Relaxed surfaces of ThOSe (P4/nmm)

Miller indices refer to the conventional cell with roughly a = 4.0 Å, c = 7.0 Å. A slab's termination, or an adsorbate's site, needn't be the most stable one. Unless it was free, the lattice is the bulk crystal's, which may come from another functional.

A (001) slab (4 O, 4 Se and 4 Th atoms), relaxed in r2SCAN:
12
Lattice="4.0387 0 0 0 4.0387 0 0 0 27.8042" pbc="T T F"
Se 3.029 3.029 7.739
Th 1.01 1.01 9.052
O 3.029 1.01 10.373
O 1.01 3.029 10.373
Th 3.029 3.029 11.693
Se 1.01 1.01 12.922
Se 3.029 3.029 14.882
Th 1.01 1.01 16.111
O 3.029 1.01 17.432
O 1.01 3.029 17.432
Th 3.029 3.029 18.752
Se 1.01 1.01 20.065

A (001) slab with CO added as an adsorbate (1 C, 9 O, 8 Se and 8 Th atoms), relaxed in r2SCAN with the first 16 atoms held:
26
Lattice="4.0387 4.0387 0 -4.0387 4.0387 0 0 0 27.8042" pbc="T T F"
Se -1.01 3.029 6.489
Se 3.029 3.029 6.489
Th 1.01 1.01 7.802
Th 1.01 5.048 7.802
O -1.01 1.01 9.123
O -3.029 3.029 9.123
O 1.01 3.029 9.123
O -1.01 5.048 9.123
Th -1.01 3.029 10.443
Th 3.029 3.029 10.443
Se 1.01 1.01 11.672
Se 1.01 5.048 11.672
Se -1.01 3.029 13.632
Se 3.029 3.029 13.632
Th 1.01 1.01 14.861
Th 1.01 5.048 14.861
O -1.009 1.018 16.182
O -3.02 3.03 16.182
O 1.002 3.03 16.182
O -1.009 5.041 16.182
Th -1.009 3.029 17.477
Th 3.031 3.03 17.523
Se 1.014 1.013 18.819
Se 1.012 5.049 18.819
C -0.985 7.081 20.255
O -0.967 7.091 21.382

A (001) slab with CO added as an adsorbate (1 C, 9 O, 8 Se and 8 Th atoms), relaxed in r2SCAN with the first 16 atoms held:
26
Lattice="4.0387 4.0387 0 -4.0387 4.0387 0 0 0 27.8042" pbc="T T F"
Se -1.01 3.029 6.489
Se 3.029 3.029 6.489
Th 1.01 1.01 7.802
Th 1.01 5.048 7.802
O -1.01 1.01 9.123
O -3.029 3.029 9.123
O 1.01 3.029 9.123
O -1.01 5.048 9.123
Th -1.01 3.029 10.443
Th 3.029 3.029 10.443
Se 1.01 1.01 11.672
Se 1.01 5.048 11.672
Se -1.01 3.029 13.632
Se 3.029 3.029 13.632
Th 1.01 1.01 14.861
Th 1.01 5.048 14.861
O -1.01 1.01 16.182
O -3.028 3.028 16.182
O 1.009 3.029 16.182
O -1.01 5.047 16.182
Th -1.01 3.029 17.519
Th 3.029 3.029 17.488
Se -3.029 5.047 18.805
Se 1.01 5.047 18.805
O -1.01 3.024 20.788
C -1.007 3.016 21.916
